Relaxed point defects in AcTe2 (P21/c)

Each is one defect in a periodic cell, named by the atoms that it adds and removes. Nearby atoms may have rearranged, and its site needn't be the most stable one. Unless it was free, the lattice is the bulk crystal's, which may come from another functional.

Te in place of one Ac atom (Ac15Te33, charge -1), loosely relaxed in r2SCAN+rVV10:
48
Lattice="0.0109 9.3387 -9.4153 -0.0109 9.3387 9.4153 9.4749 9.3387 0.0055" pbc="T T T"
Ac 7.209 17.432 -8.29
Te 4.773 15.002 -8.191
Te 1.539 9.361 -5.998
Te 4.711 12.602 -5.88
Te 8.216 15.231 -5.881
Te 4.731 17.346 -5.875
Te 8.277 19.688 -5.9
Te 4.733 10.645 -3.659
Ac 7.378 12.876 -3.56
Te 4.757 15.174 -3.606
Te 1.267 12.866 -3.51
Ac 7.387 22.271 -3.474
Ac 7.24 17.516 -3.439
Te 1.159 8.168 -3.204
Te 4.802 12.899 -1.25
Ac 2.222 15.169 -1.281
Te 4.739 8.282 -1.237
Ac 2.158 10.593 -1.203
Te 8.21 10.559 -1.205
Te 8.192 15.192 -1.162
Te 8.214 19.895 -1.153
Te 8.221 24.541 -1.176
Ac 2.172 5.846 -1.093
Te 4.756 17.675 -1.102
Te 4.802 22.268 -1.09
Te 1.123 17.525 0.808
Te 1.255 3.504 1.139
Ac 7.37 12.843 1.139
Te 1.304 8.182 1.209
Te 4.765 10.447 1.161
Te 1.331 12.879 1.203
Te 4.74 15.129 1.207
Ac 7.346 17.524 1.189
Ac 7.395 22.15 1.234
Te 4.711 19.823 1.256
Ac 2.1 5.696 3.508
Ac 2.215 10.483 3.513
Te 4.822 12.831 3.55
Te 8.18 15.2 3.537
Ac 2.073 15.307 3.531
Te 4.707 17.572 3.51
Te 8.28 19.843 3.532
Te 1.318 12.91 5.844
Te 1.303 8.2 5.854
Te 4.793 10.658 5.858
Te 4.726 15.326 5.877
Ac 7.344 17.597 5.893
Ac 2.156 10.626 8.195

Te in place of one Ac atom (Ac15Te33, charge -3), loosely relaxed in r2SCAN+rVV10:
48
Lattice="0.0109 9.3387 -9.4153 -0.0109 9.3387 9.4153 9.4749 9.3387 0.0055" pbc="T T T"
Te 4.745 15.005 -8.254
Te 1.869 9.388 -7.047
Te 4.809 12.651 -5.896
Te 7.936 19.861 -5.863
Te 8.206 15.257 -5.847
Te 4.666 17.476 -5.694
Te 4.785 15.071 -3.655
Te 4.81 10.513 -3.628
Te 1.266 12.794 -3.58
Ac 7.348 22.144 -3.579
Ac 7.466 12.867 -3.53
Ac 7.29 17.563 -3.457
Te 1.218 8.153 -3.382
Te 4.686 19.908 -3.279
Te 4.79 12.77 -1.42
Ac 2.256 15.017 -1.368
Te 4.735 8.226 -1.252
Ac 2.119 5.877 -1.178
Ac 2.129 10.512 -1.238
Te 8.204 24.443 -1.206
Te 8.217 10.56 -1.092
Te 8.151 15.226 -1.141
Te 8.219 19.866 -1.132
Te 4.745 17.535 -0.97
Ac 2.143 19.81 -0.83
Te 0.665 17.009 0.655
Te 1.204 3.67 1.118
Te 4.727 15.345 1.143
Te 1.316 8.212 1.232
Te 4.649 10.641 1.222
Te 1.348 12.884 1.186
Ac 7.275 12.881 1.202
Ac 7.456 22.223 1.208
Ac 6.965 8.21 1.273
Ac 7.394 17.556 1.279
Te 4.979 19.986 1.386
Ac 2.133 5.744 3.49
Te 4.689 13.041 3.512
Ac 2.123 15.514 3.452
Ac 2.226 10.579 3.623
Te 8.221 15.203 3.568
Te 8.338 19.875 3.61
Te 4.967 17.586 3.817
Te 4.782 15.219 5.844
Te 1.365 8.176 5.924
Te 1.344 12.91 5.916
Ac 7.481 17.536 6.009
Te 4.763 12.858 8.177

Te in place of one Ac atom (Ac15Te33, charge -5), loosely relaxed in r2SCAN+rVV10:
48
Lattice="0.0109 9.3387 -9.4153 -0.0109 9.3387 9.4153 9.4749 9.3387 0.0055" pbc="T T T"
Te 4.734 14.985 -8.343
Te 1.885 9.399 -7.055
Te 4.845 12.689 -5.971
Te 7.923 19.859 -5.867
Te 8.226 15.271 -5.842
Te 4.653 17.427 -5.826
Te 4.868 10.395 -3.683
Te 4.814 15.023 -3.663
Te 1.27 12.8 -3.555
Ac 7.4 12.824 -3.543
Ac 7.2 17.568 -3.473
Ac 7.311 22.17 -3.525
Te 1.158 8.153 -3.392
Te 4.685 19.977 -3.271
Te 4.804 12.719 -1.353
Te 4.717 8.046 -1.324
Ac 2.193 10.473 -1.289
Ac 2.356 15.031 -1.342
Ac 2.083 5.85 -1.192
Te 8.233 24.446 -1.203
Te 8.221 10.547 -1.09
Te 8.096 15.217 -1.141
Te 8.243 19.88 -1.14
Te 4.726 22.237 -1.091
Te 4.744 17.62 -0.971
Ac 2.17 19.831 -0.819
Te 0.681 16.995 0.663
Te 1.143 3.659 1.133
Te 4.647 10.558 1.137
Te 1.305 8.203 1.221
Ac 6.964 8.179 1.208
Te 1.404 12.881 1.189
Ac 7.178 12.881 1.232
Ac 7.472 22.251 1.221
Te 4.731 15.395 1.257
Ac 7.361 17.593 1.29
Te 4.997 20.071 1.375
Ac 2.171 5.707 3.487
Ac 2.184 15.559 3.505
Ac 2.284 10.575 3.601
Te 8.225 15.202 3.579
Te 8.391 19.89 3.591
Te 4.675 13.098 3.672
Te 4.985 17.747 3.776
Te 1.38 8.18 5.918
Te 1.304 12.883 5.923
Te 4.745 15.222 5.918
Ac 7.446 17.521 5.982

Te in place of one Ac atom (Ac15Te33, charge -2, atomic moments summing to 0.6 μB), loosely relaxed in r2SCAN+rVV10:
48
Lattice="0.0109 9.3387 -9.4153 -0.0109 9.3387 9.4153 9.4749 9.3387 0.0055" pbc="T T T"
Te 4.756 14.985 -8.235
Ac 7.053 17.486 -8.189
Te 1.692 9.632 -6.794
Te 4.778 12.601 -5.894
Te 8.197 15.219 -5.857
Te 8.094 19.813 -5.898
Te 4.71 17.452 -5.758
Te 4.784 15.13 -3.657
Te 4.76 10.543 -3.646
Te 1.285 12.811 -3.575
Ac 7.419 12.866 -3.531
Ac 7.389 22.196 -3.525
Te 1.218 8.155 -3.371
Ac 7.309 17.543 -3.447
Te 4.74 19.956 -3.357
Te 4.806 12.796 -1.359
Ac 2.29 15.045 -1.363
Ac 2.139 5.899 -1.167
Te 4.741 8.267 -1.242
Ac 2.129 10.523 -1.242
Te 8.165 15.209 -1.157
Te 8.206 10.544 -1.118
Te 8.214 19.873 -1.137
Te 8.255 24.528 -1.143
Te 4.757 17.603 -1.04
Te 0.854 17.111 0.766
Te 1.2 3.696 1.096
Te 1.31 8.204 1.221
Te 4.68 10.548 1.216
Te 1.326 12.872 1.198
Ac 7.291 12.875 1.18
Te 4.722 15.241 1.189
Ac 7.378 17.512 1.244
Ac 7.409 22.174 1.211
Te 4.852 19.861 1.35
Ac 2.129 5.749 3.487
Te 4.747 12.926 3.547
Ac 2.101 15.404 3.531
Ac 2.203 10.538 3.589
Te 8.212 15.19 3.568
Te 8.275 19.861 3.576
Te 4.864 17.541 3.7
Te 1.345 8.193 5.923
Te 1.32 12.897 5.913
Te 4.801 15.278 5.856
Ac 7.435 17.56 5.962
Te 4.768 12.894 8.227
Ac 2.111 10.552 8.48

Te in place of one Ac atom (Ac15Te33, charge -4, atomic moments summing to 0.6 μB), loosely relaxed in r2SCAN+rVV10:
48
Lattice="0.0109 9.3387 -9.4153 -0.0109 9.3387 9.4153 9.4749 9.3387 0.0055" pbc="T T T"
Te 4.742 15.007 -8.296
Te 1.865 9.417 -7.047
Te 4.821 12.672 -5.953
Te 7.922 19.865 -5.858
Te 8.222 15.266 -5.845
Te 4.658 17.458 -5.768
Te 4.838 10.422 -3.667
Te 4.799 15.025 -3.669
Te 1.266 12.795 -3.563
Ac 7.427 12.835 -3.541
Ac 7.241 17.559 -3.468
Ac 7.33 22.158 -3.544
Te 1.188 8.153 -3.379
Te 4.683 19.935 -3.278
Te 4.799 12.721 -1.385
Ac 2.319 15.023 -1.356
Te 4.731 8.099 -1.293
Ac 2.17 10.487 -1.258
Ac 2.093 5.851 -1.184
Te 8.223 24.444 -1.203
Te 8.211 10.547 -1.094
Te 8.109 15.215 -1.145
Te 8.231 19.872 -1.139
Te 4.755 22.185 -1.136
Te 4.738 17.568 -0.985
Ac 2.147 19.821 -0.827
Te 0.687 17.002 0.67
Te 1.161 3.67 1.128
Te 1.314 8.205 1.229
Ac 6.974 8.197 1.237
Te 4.653 10.596 1.183
Te 1.388 12.894 1.19
Ac 7.21 12.884 1.221
Te 4.729 15.397 1.213
Ac 7.477 22.243 1.217
Ac 7.379 17.579 1.276
Te 4.987 20.05 1.36
Ac 2.147 5.723 3.491
Ac 2.162 15.555 3.493
Ac 2.263 10.591 3.611
Te 4.689 13.108 3.619
Te 8.219 15.204 3.571
Te 8.37 19.884 3.596
Te 4.976 17.711 3.764
Te 1.371 8.174 5.912
Te 1.32 12.893 5.917
Te 4.765 15.211 5.914
Ac 7.46 17.52 5.982
